Relaxed surfaces of CrLiTe2O6 (P3)

Miller indices refer to the conventional cell with roughly a = 5.5 Å, c = 5.2 Å. A slab's termination, or an adsorbate's site, needn't be the most stable one. Unless it was free, the lattice is the bulk crystal's, which may come from another functional.

A (0001) slab (4 Cr, 4 Li, 24 O and 8 Te atoms), relaxed in r2SCAN+U with the first 16 atoms held:
40
Lattice="5.5192 0 0 0 9.5596 0 0 0 24.2521" pbc="T T F"
O 0.19 1.56 10.998
O 4.015 3.835 10.998
O 1.313 4.165 10.998
O 2.95 6.34 10.998
O 1.256 8.615 10.998
O 4.073 8.945 10.998
Te 0 3.187 11.9
Te 2.76 7.966 11.9
Li 0 0 12.353
Li 2.76 4.78 12.353
O 1.424 0.66 13.778
O 4.235 0.903 13.778
O 2.62 3.216 13.778
O 4.184 5.44 13.778
O 1.476 5.683 13.778
O 5.379 7.996 13.778
Li 0 0 7.407
Li 2.76 4.78 7.407
O 1.396 0.677 8.529
O 4.235 0.871 8.529
O 2.648 3.232 8.529
O 4.156 5.457 8.529
O 1.475 5.65 8.529
O 5.408 8.012 8.529
Te 2.76 1.593 9.455
Te 0 6.373 9.455
Cr 0 0 9.789
Cr 2.76 4.78 9.789
Te 2.76 1.593 14.731
Te 0 6.373 14.731
Cr 0 0 14.997
Cr 2.759 4.779 14.997
O 0.347 1.584 16.147
O 3.957 3.686 16.147
O 1.21 4.288 16.143
O 3.107 6.364 16.147
O 1.198 8.466 16.147
O 3.97 9.068 16.143
Te 0 3.186 16.995
Te 2.759 7.966 16.995
